Relaxed structures from a DFT study of these cases:
- HfCl4 adsorbed on a full inhibitor layer of methanethiol (bound by MeSH → CH3S* + ½ H2; 6.3 per nm²) on bare Ru(0001)
- the reaction [CH3S]* + HfCl4 → Cl* + [CH3S]HfCl3 at a full inhibitor layer of methanethiol (bound by MeSH → CH3S* + ½ H2; 6.3 per nm²) on bare Ru(0001)
- the reaction HfCl4 → HfCl3* + Cl* at a full inhibitor layer of methanethiol (bound by MeSH → CH3S* + ½ H2; 6.3 per nm²) on bare Ru(0001)
- HfCl4 adsorbed on a full inhibitor layer of methanethiol (bound by MeSH → CH3S* + ½ H2; 6.3 per nm²), less one molecule per cell, on bare Ru(0001)
- the reaction HfCl4 → HfCl3* + Cl* at a full inhibitor layer of methanethiol (bound by MeSH → CH3S* + ½ H2; 6.3 per nm²), less one molecule per cell, on bare Ru(0001)

They can include metastable forms and reference structures, such as a clean host or a free molecule. Learned potentials proposed many of the starting structures, and made any amorphous part.

A slab (C10Cl4H30HfRu100S10), relaxed in r2SCAN+rVV10 with the first 50 atoms held:
155
Lattice="13.485 0 0 -6.7425 11.6784 0 0 0 30" pbc="T T F"
Ru 0 1.557 6
Ru 2.697 1.557 6
Ru 5.394 1.557 6
Ru 8.091 1.557 6
Ru 10.788 1.557 6
Ru -1.349 3.893 6
Ru 1.348 3.893 6
Ru 4.045 3.893 6
Ru 6.742 3.893 6
Ru 9.439 3.893 6
Ru -2.697 6.229 6
Ru 0 6.229 6
Ru 2.697 6.229 6
Ru 5.394 6.229 6
Ru 8.091 6.229 6
Ru -4.046 8.564 6
Ru -1.349 8.564 6
Ru 1.348 8.564 6
Ru 4.045 8.564 6
Ru 6.742 8.564 6
Ru -5.394 10.9 6
Ru -2.697 10.9 6
Ru 0 10.9 6
Ru 2.697 10.9 6
Ru 5.394 10.9 6
Ru 1.348 0.779 8.126
Ru 4.045 0.779 8.126
Ru 6.742 0.779 8.126
Ru 9.439 0.779 8.126
Ru 12.136 0.779 8.126
Ru 0 3.114 8.126
Ru 2.697 3.114 8.126
Ru 5.394 3.114 8.126
Ru 8.091 3.114 8.126
Ru 10.788 3.114 8.126
Ru -1.349 5.45 8.126
Ru 1.348 5.45 8.126
Ru 4.045 5.45 8.126
Ru 6.742 5.45 8.126
Ru 9.439 5.45 8.126
Ru -2.697 7.786 8.126
Ru 0 7.786 8.126
Ru 2.697 7.786 8.126
Ru 5.394 7.786 8.126
Ru 8.091 7.786 8.126
Ru -4.046 10.121 8.126
Ru -1.349 10.121 8.126
Ru 1.348 10.121 8.126
Ru 4.045 10.121 8.126
Ru 6.742 10.121 8.126
Ru 5.407 1.54 10.229
Ru 8.096 1.549 10.239
Ru -0.001 1.564 10.235
Ru 2.692 1.556 10.238
Ru 1.36 3.897 10.246
Ru 6.752 3.884 10.229
Ru 9.452 3.882 10.223
Ru 0.012 6.223 10.237
Ru 2.708 6.228 10.23
Ru -4.045 8.559 10.206
Ru 1.353 8.579 10.235
Ru -5.394 10.902 10.224
Ru -2.685 10.888 10.244
Ru 2.7 10.89 10.241
Ru 5.403 10.893 10.218
Ru 10.788 1.579 10.272
Ru -1.366 3.879 10.273
Ru 4.051 3.907 10.259
Ru -2.698 6.238 10.281
Ru 5.374 6.22 10.277
Ru 8.098 6.234 10.253
Ru 4.054 8.54 10.253
Ru 6.742 8.548 10.255
Ru -1.364 8.553 10.266
Ru 0.008 10.894 10.251
Ru 12.149 0.723 12.274
Ru 1.373 0.778 12.304
Ru 4.057 0.775 12.295
Ru 6.732 0.759 12.332
Ru 9.45 0.764 12.272
Ru -0.025 3.146 12.33
Ru 2.666 3.125 12.306
Ru 5.435 3.102 12.267
Ru 8.09 3.083 12.28
Ru 1.365 5.414 12.275
Ru -1.306 5.469 12.304
Ru 6.753 5.455 12.294
Ru 9.411 5.452 12.317
Ru 2.673 7.726 12.31
Ru 0.024 7.795 12.29
Ru 8.092 7.778 12.302
Ru -4.041 10.14 12.262
Ru 1.423 10.117 12.334
Ru 4.036 10.131 12.28
Ru 6.724 10.149 12.265
Ru -1.312 10.167 12.331
Ru 5.453 7.8 12.378
Ru -2.669 7.791 12.543
Ru 10.841 3.076 12.623
Ru 4.056 5.426 12.597
S 2.671 1.607 14.036
S 9.215 3.95 14.02
S -4.217 8.747 14.011
S 5.491 4.395 14.106
S -1.167 7.003 14.075
S 2.869 10.185 14.295
S -0.437 11.157 14.272
Cl 6.378 11.33 14.342
S -1.11 2.745 14.36
H 1.002 5.044 14.45
S 2.947 6.599 14.351
H 9.03 0.866 14.529
S 5.695 8.121 14.755
C 9.553 0.123 15.154
C 1.641 5.6 15.153
H 7.618 6.755 15.182
H 10.569 0.441 15.379
H -1.785 4.875 15.366
H -2.584 11.469 15.37
H 3.959 3.292 15.544
C 5.179 0.09 15.587
H 5.237 1.176 15.632
C 2.026 1.442 15.744
C -1.279 3.977 15.704
C 4.802 3.951 15.737
H 1.079 1.981 15.781
C 8.928 3.796 15.819
H 2.157 4.876 15.786
H 1.04 6.274 15.758
C 6.715 6.983 15.751
C -1.579 7.41 15.807
C -4.382 9.129 15.791
H 1.843 0.387 15.935
H -1.559 8.494 15.903
H -5.359 9.608 15.891
H 7.873 4.024 15.971
H 6.186 6.066 15.981
H -2.569 7.005 16.011
H 9.149 2.772 16.121
H -0.284 4.224 16.073
H -3.581 9.806 16.077
H 2.224 11.66 16.064
Hf 3.611 8.46 16.2
H 5.576 3.43 16.302
H 4.486 4.848 16.266
H 9.552 4.505 16.359
H -4.343 8.218 16.383
H 2.749 1.847 16.452
H -1.835 3.486 16.503
H -0.837 6.966 16.466
H -1.213 11.328 16.523
H 6.953 7.499 16.682
Cl 1.315 8.744 16.832
Cl 4.638 10.173 17.452
Cl 3.986 6.726 17.787

A slab (C10H30Ru100S10), relaxed in r2SCAN+rVV10 with the first 50 atoms held:
150
Lattice="13.485 0 0 -6.7425 11.6784 0 0 0 25" pbc="T T F"
Ru 0 1.557 6
Ru 2.697 1.557 6
Ru 5.394 1.557 6
Ru 8.091 1.557 6
Ru 10.788 1.557 6
Ru -1.349 3.893 6
Ru 1.348 3.893 6
Ru 4.045 3.893 6
Ru 6.742 3.893 6
Ru 9.439 3.893 6
Ru -2.697 6.229 6
Ru 0 6.229 6
Ru 2.697 6.229 6
Ru 5.394 6.229 6
Ru 8.091 6.229 6
Ru -4.046 8.564 6
Ru -1.349 8.564 6
Ru 1.348 8.564 6
Ru 4.045 8.564 6
Ru 6.742 8.564 6
Ru -5.394 10.9 6
Ru -2.697 10.9 6
Ru 0 10.9 6
Ru 2.697 10.9 6
Ru 5.394 10.9 6
Ru 1.348 0.779 8.126
Ru 4.045 0.779 8.126
Ru 6.742 0.779 8.126
Ru 9.439 0.779 8.126
Ru 12.136 0.779 8.126
Ru 0 3.114 8.126
Ru 2.697 3.114 8.126
Ru 5.394 3.114 8.126
Ru 8.091 3.114 8.126
Ru 10.788 3.114 8.126
Ru -1.349 5.45 8.126
Ru 1.348 5.45 8.126
Ru 4.045 5.45 8.126
Ru 6.742 5.45 8.126
Ru 9.439 5.45 8.126
Ru -2.697 7.786 8.126
Ru 0 7.786 8.126
Ru 2.697 7.786 8.126
Ru 5.394 7.786 8.126
Ru 8.091 7.786 8.126
Ru -4.046 10.121 8.126
Ru -1.349 10.121 8.126
Ru 1.348 10.121 8.126
Ru 4.045 10.121 8.126
Ru 6.742 10.121 8.126
Ru 0.005 1.547 10.233
Ru 5.406 1.549 10.24
Ru 2.695 1.56 10.229
Ru 8.096 1.555 10.239
Ru 1.365 3.908 10.245
Ru 6.751 3.883 10.233
Ru 9.448 3.892 10.216
Ru 0.016 6.222 10.236
Ru 2.708 6.223 10.223
Ru 4.051 8.549 10.238
Ru -4.037 8.565 10.216
Ru 1.346 8.581 10.23
Ru -5.406 10.904 10.226
Ru -0.004 10.898 10.239
Ru 2.697 10.888 10.237
Ru 5.411 10.886 10.245
Ru 10.788 1.57 10.277
Ru -1.363 3.871 10.259
Ru 4.051 3.903 10.256
Ru -2.691 6.232 10.266
Ru 5.38 6.216 10.262
Ru 8.103 6.241 10.255
Ru -1.361 8.557 10.272
Ru 6.747 8.565 10.263
Ru -2.693 10.887 10.25
Ru 9.425 0.747 12.279
Ru 12.148 0.75 12.311
Ru 1.361 0.761 12.294
Ru 4.052 0.777 12.294
Ru 6.739 0.759 12.326
Ru 0.013 3.132 12.304
Ru 2.665 3.122 12.312
Ru 5.428 3.111 12.29
Ru 8.089 3.092 12.289
Ru 1.378 5.427 12.277
Ru -1.289 5.461 12.291
Ru 6.754 5.469 12.304
Ru 9.418 5.453 12.307
Ru 2.692 7.729 12.286
Ru 0.045 7.788 12.297
Ru 5.432 7.839 12.33
Ru 8.1 7.767 12.308
Ru -4.051 10.135 12.273
Ru 1.396 10.122 12.315
Ru 3.999 10.134 12.305
Ru -1.321 10.176 12.344
Ru 6.729 10.092 12.357
Ru -2.64 7.771 12.538
Ru 10.827 3.077 12.558
Ru 4.06 5.443 12.589
S 2.598 1.592 14.029
S 9.248 3.98 14.016
S -4.086 8.734 14.022
S -1.146 2.229 14.081
S 5.536 4.485 14.093
S -1.176 6.88 14.06
S 3.178 6.753 14.333
S 5.801 9.05 14.332
S 2.676 10.14 14.278
S -0.508 11.254 14.308
H 9.293 0.969 14.529
H 1.148 5.312 14.671
C 9.485 0.076 15.148
H 7.368 7.294 15.115
H 5.142 1.493 15.327
C 1.823 5.935 15.271
H 4.19 0.014 15.58
H 10.484 0.141 15.578
C 5.192 0.432 15.562
C 6.666 7.994 15.566
H 1.259 6.739 15.747
C 2.003 1.713 15.769
H 1.398 2.616 15.836
C 11.974 2.588 15.844
H 4.035 3.766 15.814
C 8.881 3.966 15.813
C 4.963 4.337 15.826
C -1.585 6.647 15.828
C -3.655 9.148 15.757
H -2.612 9.459 15.768
H 8.72 0.051 15.927
H 8.03 4.635 15.941
H -2.619 6.309 15.885
H 1.4 0.831 15.983
H -1.411 3.663 15.989
H 2.292 5.307 16.031
H -4.304 9.975 16.047
H 10.963 2.262 16.072
H 8.616 2.95 16.107
H 5.858 7.451 16.06
H 4.796 5.337 16.226
H -0.907 5.889 16.22
H 7.165 8.635 16.294
H 2.857 1.77 16.445
H 5.729 3.81 16.394
H 9.738 4.324 16.382
H -1.445 7.583 16.364
H -3.825 8.289 16.403
H 5.686 0.273 16.525
H -0.793 2.046 16.456

A slab (C10H30Ru100S10), relaxed in r2SCAN+rVV10 with the first 50 atoms held:
150
Lattice="13.485 0 0 -6.7425 11.6784 0 0 0 25" pbc="T T F"
Ru 0 1.557 6
Ru 2.697 1.557 6
Ru 5.394 1.557 6
Ru 8.091 1.557 6
Ru 10.788 1.557 6
Ru -1.349 3.893 6
Ru 1.348 3.893 6
Ru 4.045 3.893 6
Ru 6.742 3.893 6
Ru 9.439 3.893 6
Ru -2.697 6.229 6
Ru 0 6.229 6
Ru 2.697 6.229 6
Ru 5.394 6.229 6
Ru 8.091 6.229 6
Ru -4.046 8.564 6
Ru -1.349 8.564 6
Ru 1.348 8.564 6
Ru 4.045 8.564 6
Ru 6.742 8.564 6
Ru -5.394 10.9 6
Ru -2.697 10.9 6
Ru 0 10.9 6
Ru 2.697 10.9 6
Ru 5.394 10.9 6
Ru 1.348 0.779 8.126
Ru 4.045 0.779 8.126
Ru 6.742 0.779 8.126
Ru 9.439 0.779 8.126
Ru 12.136 0.779 8.126
Ru 0 3.114 8.126
Ru 2.697 3.114 8.126
Ru 5.394 3.114 8.126
Ru 8.091 3.114 8.126
Ru 10.788 3.114 8.126
Ru -1.349 5.45 8.126
Ru 1.348 5.45 8.126
Ru 4.045 5.45 8.126
Ru 6.742 5.45 8.126
Ru 9.439 5.45 8.126
Ru -2.697 7.786 8.126
Ru 0 7.786 8.126
Ru 2.697 7.786 8.126
Ru 5.394 7.786 8.126
Ru 8.091 7.786 8.126
Ru -4.046 10.121 8.126
Ru -1.349 10.121 8.126
Ru 1.348 10.121 8.126
Ru 4.045 10.121 8.126
Ru 6.742 10.121 8.126
Ru 0.005 1.547 10.229
Ru 2.704 1.547 10.218
Ru 5.384 1.538 10.244
Ru 8.103 1.568 10.227
Ru 1.368 3.889 10.234
Ru 6.752 3.882 10.233
Ru 9.45 3.887 10.22
Ru 0.011 6.218 10.232
Ru 2.707 6.221 10.209
Ru 8.103 6.236 10.246
Ru 4.055 8.546 10.243
Ru -4.036 8.556 10.222
Ru 1.357 8.566 10.237
Ru -5.396 10.899 10.239
Ru 0.016 10.893 10.24
Ru 2.708 10.897 10.225
Ru 10.795 1.574 10.275
Ru -1.362 3.881 10.267
Ru 4.046 3.892 10.288
Ru -2.69 6.233 10.277
Ru 5.377 6.215 10.261
Ru -1.362 8.551 10.257
Ru 6.748 8.556 10.255
Ru -2.695 10.907 10.277
Ru 5.406 10.893 10.255
Ru 1.354 0.748 12.28
Ru 6.748 0.792 12.281
Ru 9.425 0.768 12.295
Ru 12.19 0.753 12.306
Ru -0.009 3.107 12.284
Ru 2.664 3.106 12.318
Ru 5.447 3.123 12.299
Ru 8.1 3.089 12.295
Ru -1.282 5.444 12.302
Ru 1.341 5.414 12.286
Ru 6.761 5.466 12.294
Ru 9.427 5.452 12.307
Ru -0.014 7.772 12.271
Ru 2.688 7.784 12.291
Ru 5.423 7.836 12.321
Ru 8.105 7.755 12.301
Ru -4.074 10.126 12.301
Ru -1.3 10.118 12.31
Ru 1.356 10.094 12.306
Ru 4.03 10.122 12.296
Ru 6.723 10.081 12.354
Ru 4.075 0.754 12.566
Ru 10.846 3.086 12.581
Ru 4.081 5.415 12.577
Ru -2.624 7.767 12.566
S 9.284 3.967 14.01
S 2.515 6.29 14.009
S -4.145 8.659 14.013
S 2.709 10.946 14.026
S 2.507 1.551 14.056
S 5.562 4.521 14.087
S -1.133 11.627 14.061
S -1.113 2.395 14.179
S -1.11 7.096 14.207
S 5.674 9.045 14.329
H 7.284 7.349 15.154
H -0.923 9.234 15.309
H -1.085 4.46 15.443
C 6.44 7.903 15.562
C -0.591 8.232 15.573
H 0.498 8.224 15.595
C 2.245 0.879 15.748
C -0.846 3.424 15.687
H -4.283 11.491 15.697
C 9.291 3.879 15.836
C 5.176 4.134 15.836
C 2.443 6.039 15.822
H 5.648 7.201 15.828
C -3.839 8.646 15.82
C 3.209 11.039 15.783
H 4.142 11.601 15.82
C 5.597 0.303 15.858
H 0.213 3.342 15.933
H 4.27 3.527 15.852
H 1.191 1.03 15.985
H 5.457 1.374 15.988
H 2.562 4.976 16.022
H -2.945 9.231 16.02
H 9.383 2.833 16.129
H -3.704 7.613 16.142
H 3.37 10.024 16.147
H 6.021 3.567 16.225
H 8.343 4.297 16.174
H 10.122 4.47 16.221
H 1.459 6.367 16.154
H -0.177 11.67 16.25
H 3.226 6.625 16.304
H -4.704 9.093 16.306
H -1.947 11.426 16.345
H 2.422 11.543 16.346
H 5.045 5.051 16.41
H 6.723 8.476 16.446
H 2.886 1.382 16.473
H -1.458 3.047 16.507
H -1.011 7.894 16.521

A slab (C9ClH27Ru100S9), relaxed in r2SCAN+rVV10 with the first 50 atoms held:
146
Lattice="13.485 0 0 -6.7425 11.6784 0 0 0 30" pbc="T T F"
Ru 0 1.557 6
Ru 2.697 1.557 6
Ru 5.394 1.557 6
Ru 8.091 1.557 6
Ru 10.788 1.557 6
Ru -1.349 3.893 6
Ru 1.348 3.893 6
Ru 4.045 3.893 6
Ru 6.742 3.893 6
Ru 9.439 3.893 6
Ru -2.697 6.229 6
Ru 0 6.229 6
Ru 2.697 6.229 6
Ru 5.394 6.229 6
Ru 8.091 6.229 6
Ru -4.046 8.564 6
Ru -1.349 8.564 6
Ru 1.348 8.564 6
Ru 4.045 8.564 6
Ru 6.742 8.564 6
Ru -5.394 10.9 6
Ru -2.697 10.9 6
Ru 0 10.9 6
Ru 2.697 10.9 6
Ru 5.394 10.9 6
Ru 1.348 0.779 8.126
Ru 4.045 0.779 8.126
Ru 6.742 0.779 8.126
Ru 9.439 0.779 8.126
Ru 12.136 0.779 8.126
Ru 0 3.114 8.126
Ru 2.697 3.114 8.126
Ru 5.394 3.114 8.126
Ru 8.091 3.114 8.126
Ru 10.788 3.114 8.126
Ru -1.349 5.45 8.126
Ru 1.348 5.45 8.126
Ru 4.045 5.45 8.126
Ru 6.742 5.45 8.126
Ru 9.439 5.45 8.126
Ru -2.697 7.786 8.126
Ru 0 7.786 8.126
Ru 2.697 7.786 8.126
Ru 5.394 7.786 8.126
Ru 8.091 7.786 8.126
Ru -4.046 10.121 8.126
Ru -1.349 10.121 8.126
Ru 1.348 10.121 8.126
Ru 4.045 10.121 8.126
Ru 6.742 10.121 8.126
Ru 0.005 1.553 10.228
Ru 2.707 1.552 10.214
Ru 8.1 1.562 10.23
Ru 1.37 3.898 10.247
Ru 6.747 3.884 10.23
Ru 9.45 3.884 10.223
Ru 0.018 6.219 10.244
Ru 2.706 6.222 10.212
Ru 4.064 8.55 10.234
Ru -4.04 8.555 10.216
Ru 1.356 8.574 10.227
Ru 6.747 8.56 10.245
Ru -5.388 10.888 10.244
Ru 0.015 10.89 10.241
Ru 2.708 10.896 10.226
Ru 5.403 10.895 10.247
Ru 5.383 1.539 10.252
Ru 10.794 1.574 10.284
Ru -1.36 3.877 10.266
Ru 4.053 3.894 10.279
Ru -2.699 6.231 10.288
Ru 5.38 6.223 10.275
Ru 8.104 6.23 10.252
Ru -1.364 8.547 10.251
Ru -2.693 10.906 10.278
Ru 12.181 0.746 12.291
Ru 1.365 0.761 12.259
Ru 6.758 0.794 12.295
Ru 9.43 0.76 12.302
Ru -0.016 3.109 12.295
Ru 2.675 3.112 12.316
Ru 5.439 3.131 12.304
Ru 8.101 3.087 12.279
Ru -1.29 5.445 12.31
Ru 1.352 5.413 12.313
Ru 6.757 5.476 12.298
Ru 9.415 5.452 12.32
Ru 0 7.803 12.281
Ru 2.701 7.778 12.271
Ru 5.428 7.811 12.288
Ru 8.067 7.764 12.298
Ru -4.068 10.124 12.306
Ru -1.301 10.122 12.309
Ru 1.371 10.092 12.313
Ru 4.059 10.096 12.291
Ru 6.712 10.129 12.331
Ru 4.078 0.752 12.577
Ru 10.844 3.077 12.58
Ru 4.109 5.443 12.575
Ru -2.664 7.759 12.563
S 2.5 1.582 14.033
S 9.258 3.909 14.024
S 2.592 6.382 14.037
S -4.224 8.614 14.008
S 2.756 10.902 14.017
S -1.133 6.986 14.075
S -1.145 11.575 14.062
S 5.505 4.472 14.152
S -1.1 2.537 14.257
Cl 6.394 10.374 14.716
H -1.607 4.623 15.405
C -0.985 3.761 15.635
H 3.689 3.8 15.595
H 0.058 4.073 15.699
H 2.115 0.023 15.8
C 2.157 1.112 15.765
C 9.097 3.452 15.79
C 4.724 4.093 15.774
C 2.938 6.943 15.753
H 3.964 7.312 15.782
C -1.111 7.52 15.825
C -4.432 8.285 15.79
H -1.167 8.608 15.836
C 3.117 11.039 15.804
H 9.253 2.375 15.857
H 9.079 7.204 15.93
H 2.242 7.76 15.947
C -1.373 11.632 15.874
H 4.031 11.625 15.9
H 1.169 1.511 15.997
H 8.073 8.692 16.041
H 8.081 3.716 16.087
H -2.282 11.089 16.132
H 5.297 0.995 16.186
H 5.288 3.272 16.217
H 3.28 10.038 16.201
H -0.167 7.179 16.252
H -0.501 11.159 16.325
H 2.272 11.525 16.293
H 2.915 1.521 16.432
H 9.826 3.992 16.391
H 4.784 4.971 16.414
H -1.948 7.075 16.361
H -3.646 8.779 16.36
H 2.784 6.128 16.458
H -1.3 3.272 16.558

A slab (C9Cl4H27HfRu100S9), relaxed in r2SCAN+rVV10 with the first 50 atoms held:
150
Lattice="13.485 0 0 -6.7425 11.6784 0 0 0 25" pbc="T T F"
Ru 0 1.557 6
Ru 2.697 1.557 6
Ru 5.394 1.557 6
Ru 8.091 1.557 6
Ru 10.788 1.557 6
Ru -1.349 3.893 6
Ru 1.348 3.893 6
Ru 4.045 3.893 6
Ru 6.742 3.893 6
Ru 9.439 3.893 6
Ru -2.697 6.229 6
Ru 0 6.229 6
Ru 2.697 6.229 6
Ru 5.394 6.229 6
Ru 8.091 6.229 6
Ru -4.046 8.564 6
Ru -1.349 8.564 6
Ru 1.348 8.564 6
Ru 4.045 8.564 6
Ru 6.742 8.564 6
Ru -5.394 10.9 6
Ru -2.697 10.9 6
Ru 0 10.9 6
Ru 2.697 10.9 6
Ru 5.394 10.9 6
Ru 1.348 0.779 8.126
Ru 4.045 0.779 8.126
Ru 6.742 0.779 8.126
Ru 9.439 0.779 8.126
Ru 12.136 0.779 8.126
Ru 0 3.114 8.126
Ru 2.697 3.114 8.126
Ru 5.394 3.114 8.126
Ru 8.091 3.114 8.126
Ru 10.788 3.114 8.126
Ru -1.349 5.45 8.126
Ru 1.348 5.45 8.126
Ru 4.045 5.45 8.126
Ru 6.742 5.45 8.126
Ru 9.439 5.45 8.126
Ru -2.697 7.786 8.126
Ru 0 7.786 8.126
Ru 2.697 7.786 8.126
Ru 5.394 7.786 8.126
Ru 8.091 7.786 8.126
Ru -4.046 10.121 8.126
Ru -1.349 10.121 8.126
Ru 1.348 10.121 8.126
Ru 4.045 10.121 8.126
Ru 6.742 10.121 8.126
Ru 10.794 1.544 10.226
Ru 0.005 1.556 10.248
Ru 5.385 1.56 10.246
Ru 8.088 1.565 10.233
Ru -1.326 3.88 10.237
Ru 6.747 3.882 10.249
Ru 9.45 3.889 10.221
Ru 0.011 6.222 10.233
Ru 2.712 6.222 10.226
Ru 8.1 6.233 10.237
Ru -4.043 8.563 10.21
Ru 1.36 8.576 10.243
Ru 6.756 8.555 10.234
Ru -5.386 10.91 10.25
Ru -2.695 10.892 10.248
Ru 0.009 10.901 10.248
Ru 2.699 10.896 10.209
Ru 2.697 1.556 10.256
Ru 1.361 3.888 10.261
Ru 4.051 3.895 10.299
Ru -2.695 6.245 10.274
Ru 5.379 6.206 10.252
Ru -1.365 8.551 10.274
Ru 4.052 8.574 10.264
Ru 5.372 10.885 10.26
Ru 1.372 0.762 12.28
Ru 4.058 0.751 12.331
Ru 6.704 0.796 12.316
Ru 9.434 0.786 12.27
Ru 12.17 0.82 12.313
Ru 2.676 3.071 12.346
Ru 8.106 3.095 12.309
Ru 10.788 3.112 12.277
Ru -1.304 5.429 12.299
Ru 1.346 5.426 12.291
Ru 9.426 5.43 12.309
Ru 6.761 5.476 12.257
Ru 0.01 7.807 12.305
Ru 2.675 7.791 12.294
Ru 5.445 7.789 12.299
Ru 8.095 7.756 12.296
Ru -1.314 10.129 12.27
Ru 1.325 10.105 12.312
Ru 6.755 10.137 12.297
Ru -4.054 10.164 12.315
Ru 0.001 3.052 12.353
Ru 5.45 3.138 12.355
Ru 4.1 5.438 12.576
Ru -2.655 7.752 12.576
Ru 4.079 10.108 12.555
S 9.496 3.869 14.026
S 2.523 6.34 14.003
S -4.225 8.663 14.005
S 2.547 11.042 14.004
S -1.16 6.876 14.076
S 5.536 9.205 14.081
S 5.375 0.626 14.275
S -0.791 1.881 14.329
S 5.257 4.394 14.335
H -0.766 9.945 14.55
H 6.959 6.16 14.595
H 1.258 0.497 14.744
Cl 2.501 2.997 14.849
C 6.56 5.349 15.218
C -1.232 10.714 15.184
C 0.363 0.812 15.291
H 7.343 4.656 15.51
H -2.228 10.419 15.501
H 6.537 11.6 15.561
C 10.013 3.727 15.774
H 11.058 4.031 15.822
C 2.501 6.339 15.825
C -4.49 8.582 15.813
C 5.052 9.004 15.835
C 2.699 11.377 15.79
H 10.405 0.186 15.95
C -1.466 6.963 15.878
H 4.02 8.66 15.855
H 8.625 0.375 16.046
Hf 4.601 2.475 16.044
H 8.123 9.206 16.014
H -0.59 10.892 16.05
H 9.911 2.684 16.067
H 6.066 5.756 16.103
H -2.453 6.554 16.084
H 1.878 7.18 16.13
H 8.8 7.545 16.085
H 0.675 1.357 16.181
H 2.086 5.392 16.162
H 3.517 6.444 16.2
H -1.399 8.003 16.195
H 5.712 8.257 16.275
H -3.627 8.975 16.347
H 9.375 4.354 16.397
H -0.697 6.365 16.366
H 5.153 9.953 16.358
H 2.623 10.45 16.355
Cl 6.904 2.272 16.72
Cl 3.542 0.689 17.205
Cl 4.212 4.085 17.755

A slab (C9Cl4H27HfRu100S9), relaxed in r2SCAN+rVV10 with the first 50 atoms held:
150
Lattice="13.485 0 0 -6.7425 11.6784 0 0 0 25" pbc="T T F"
Ru 0 1.557 6
Ru 2.697 1.557 6
Ru 5.394 1.557 6
Ru 8.091 1.557 6
Ru 10.788 1.557 6
Ru -1.349 3.893 6
Ru 1.348 3.893 6
Ru 4.045 3.893 6
Ru 6.742 3.893 6
Ru 9.439 3.893 6
Ru -2.697 6.229 6
Ru 0 6.229 6
Ru 2.697 6.229 6
Ru 5.394 6.229 6
Ru 8.091 6.229 6
Ru -4.046 8.564 6
Ru -1.349 8.564 6
Ru 1.348 8.564 6
Ru 4.045 8.564 6
Ru 6.742 8.564 6
Ru -5.394 10.9 6
Ru -2.697 10.9 6
Ru 0 10.9 6
Ru 2.697 10.9 6
Ru 5.394 10.9 6
Ru 1.348 0.779 8.126
Ru 4.045 0.779 8.126
Ru 6.742 0.779 8.126
Ru 9.439 0.779 8.126
Ru 12.136 0.779 8.126
Ru 0 3.114 8.126
Ru 2.697 3.114 8.126
Ru 5.394 3.114 8.126
Ru 8.091 3.114 8.126
Ru 10.788 3.114 8.126
Ru -1.349 5.45 8.126
Ru 1.348 5.45 8.126
Ru 4.045 5.45 8.126
Ru 6.742 5.45 8.126
Ru 9.439 5.45 8.126
Ru -2.697 7.786 8.126
Ru 0 7.786 8.126
Ru 2.697 7.786 8.126
Ru 5.394 7.786 8.126
Ru 8.091 7.786 8.126
Ru -4.046 10.121 8.126
Ru -1.349 10.121 8.126
Ru 1.348 10.121 8.126
Ru 4.045 10.121 8.126
Ru 6.742 10.121 8.126
Ru 10.795 1.544 10.227
Ru 0.005 1.555 10.248
Ru 5.385 1.56 10.246
Ru 8.088 1.565 10.234
Ru -1.326 3.88 10.236
Ru 6.746 3.882 10.248
Ru 9.449 3.889 10.222
Ru 0.01 6.222 10.232
Ru 2.711 6.223 10.226
Ru 8.1 6.234 10.238
Ru -4.043 8.563 10.21
Ru 1.359 8.576 10.243
Ru 6.755 8.555 10.235
Ru -2.695 10.892 10.248
Ru 0.009 10.902 10.247
Ru 2.699 10.897 10.209
Ru 2.697 1.556 10.256
Ru 1.361 3.889 10.261
Ru 4.051 3.896 10.299
Ru -2.696 6.245 10.274
Ru 5.378 6.207 10.251
Ru -1.365 8.551 10.274
Ru 4.052 8.574 10.265
Ru -5.386 10.91 10.251
Ru 5.372 10.886 10.261
Ru 1.372 0.763 12.281
Ru 4.058 0.751 12.33
Ru 6.704 0.798 12.317
Ru 9.434 0.786 12.271
Ru 12.169 0.821 12.315
Ru 2.675 3.071 12.345
Ru 8.105 3.096 12.308
Ru 10.787 3.113 12.276
Ru -1.305 5.428 12.299
Ru 1.345 5.426 12.292
Ru 9.425 5.431 12.311
Ru 6.76 5.476 12.257
Ru 0.01 7.807 12.305
Ru 2.675 7.792 12.296
Ru 5.446 7.789 12.299
Ru 8.094 7.757 12.297
Ru -1.314 10.13 12.27
Ru 1.323 10.106 12.311
Ru 6.755 10.138 12.299
Ru -4.054 10.165 12.317
Ru 0.002 3.052 12.353
Ru 5.45 3.139 12.353
Ru 4.099 5.437 12.577
Ru -2.656 7.753 12.577
Ru 4.079 10.109 12.556
S 9.495 3.87 14.026
S 2.522 6.34 14.002
S -4.224 8.664 14.005
S 2.543 11.04 14.001
S -1.159 6.875 14.073
S 5.537 9.205 14.081
S 5.374 0.633 14.278
S -0.795 1.889 14.33
S 5.255 4.392 14.335
H 7.001 6.125 14.568
H -0.728 9.968 14.568
H 1.238 0.486 14.76
Cl 2.501 2.989 14.851
C 6.565 5.347 15.207
C -1.221 10.726 15.195
C 0.348 0.818 15.304
H 7.323 4.643 15.539
H -2.215 10.411 15.495
H 6.511 11.617 15.584
C 10.014 3.741 15.774
H 11.065 4.022 15.814
C 2.492 6.331 15.825
C -4.476 8.583 15.814
C 5.061 9.001 15.836
C 2.68 11.358 15.79
C -1.438 6.953 15.877
H 4.039 8.63 15.86
H 10.387 0.158 15.965
H 8.608 0.359 16.044
H 8.137 9.204 16.022
Hf 4.6 2.48 16.055
H 9.889 2.705 16.083
H 6.066 5.799 16.067
H -2.427 6.554 16.096
H 1.874 7.176 16.131
H 8.819 7.546 16.09
H -0.598 10.919 16.071
H 0.665 1.368 16.189
H 2.069 5.386 16.155
H 3.507 6.427 16.205
H -1.356 7.991 16.2
H 5.741 8.273 16.278
H -3.61 8.979 16.342
H 2.59 10.425 16.344
H 9.393 4.393 16.389
H -0.67 6.343 16.351
H 5.139 9.954 16.355
Cl 6.901 2.268 16.73
Cl 3.54 0.695 17.215
Cl 4.218 4.098 17.758
